Relaxed structures: Co2Si on AlSb(110)

The contact is strained to fit the semiconductor's face, in one or more orientations, and the learned potential PET-MAD chose the terminations. DFT then relaxed each cell, with the semiconductor's middle held.

A periodic cell with two interfaces (Al24Co42Sb24Si24), relaxed in r2SCAN:
114
Lattice="0 6.1803 0 -8.7402 0 0 -3.6371 -1.0416 38.9785" pbc="T T T"
Al -8.74 0 1.093
Al -4.37 0 1.093
Sb -6.555 1.545 1.093
Sb -2.185 1.545 1.093
Al -6.555 3.09 3.278
Al -2.185 3.09 3.278
Sb -8.74 4.635 3.278
Sb -4.37 4.635 3.278
Al -8.74 0 5.463
Al -4.37 0 5.463
Sb -6.555 1.545 5.463
Sb -2.185 1.545 5.463
Al -2.158 3.11 7.638
Sb -8.722 4.637 7.638
Sb -4.372 4.602 7.605
Al -6.563 3.08 7.664
Al -4.348 0.069 9.676
Al -8.713 0.028 9.788
Sb -2.159 1.567 9.808
Sb -6.537 1.575 9.876
Sb -8.434 4.611 12.034
Sb -4.148 4.982 11.998
Al -2.234 2.096 12.433
Al -6.798 2.445 12.425
Si -7.822 0.587 13.615
Co -6.181 4.551 13.618
Si -2.022 4.681 13.622
Co -9.014 2.589 13.688
Si -4.612 2.568 13.661
Co -3.375 0.499 13.773
Co -5.851 0.966 14.57
Co -8.744 5.028 14.588
Co -2.704 2.851 14.711
Si -1.462 0.978 14.916
Si -7.348 3.212 15.111
Si -4.583 5.335 15.104
Co -8.098 1.114 15.784
Co -5.128 3.195 15.754
Co -2.338 5.2 15.777
Co -3.746 1.093 16.2
Co -9.495 3.177 16.215
Co -6.67 5.206 16.189
Si -5.906 1.097 16.918
Si -8.864 5.26 16.943
Si -2.964 3.135 16.993
Co -10.188 0.959 17.264
Co -7.202 2.963 17.333
Co -4.336 5.034 17.33
Co -7.709 0.564 18.156
Co -4.794 2.612 18.161
Co -1.903 4.706 18.168
Si -3.226 0.402 18.498
Si -9.029 2.426 18.503
Si -6.129 4.499 18.516
Co -5.408 0.382 19.241
Co -8.318 4.498 19.222
Co -2.476 2.454 19.265
Co -9.778 0.387 19.71
Co -6.854 2.442 19.733
Co -3.937 4.504 19.724
Si -7.595 0.386 20.453
Si -4.669 2.448 20.463
Si -10.486 4.49 20.464
Co -3.349 0.576 20.798
Co -9.161 2.621 20.807
Co -6.259 4.681 20.81
Co -5.792 0.914 21.636
Co -8.662 5.029 21.629
Co -2.895 3.007 21.707
Si -10.308 1.126 22.016
Si -7.36 3.16 22.05
Si -4.425 5.198 21.98
Co -8.121 1.087 22.782
Co -5.195 3.15 22.765
Co -2.21 5.229 22.755
Co -3.791 1.077 23.191
Co -9.548 3.169 23.182
Co -6.582 5.253 23.22
Si -6.035 1.211 23.865
Si -8.802 5.27 23.854
Si -2.911 3.035 24.054
Co -4.155 4.906 24.261
Co -10.198 0.903 24.378
Co -7.299 3.025 24.402
Co -4.825 2.552 25.197
Si -3.475 0.557 25.347
Co -10.464 4.643 25.284
Si -6.061 4.627 25.315
Co -7.64 0.433 25.353
Si -9.27 2.639 25.352
Al -3.68 4.142 26.538
Al -8.25 4.5 26.545
Sb -9.886 0.489 26.935
Sb -5.609 0.857 26.97
Sb -7.992 3.63 29.099
Al -10.166 2.08 29.187
Sb -3.613 3.617 29.166
Al -5.806 2.12 29.297
Sb -10.175 0.508 31.337
Al -8.015 5.131 31.314
Al -3.61 5.158 31.339
Sb -5.824 0.472 31.37
Al -10.192 2.048 33.516
Al -5.822 2.048 33.516
Sb -8.007 3.594 33.516
Sb -3.637 3.594 33.516
Sb -10.192 0.503 35.701
Sb -5.822 0.503 35.701
Al -8.007 5.139 35.701
Al -3.637 5.139 35.701
Al -10.192 2.048 37.886
Al -5.822 2.048 37.886
Sb -8.007 3.594 37.886
Sb -3.637 3.594 37.886
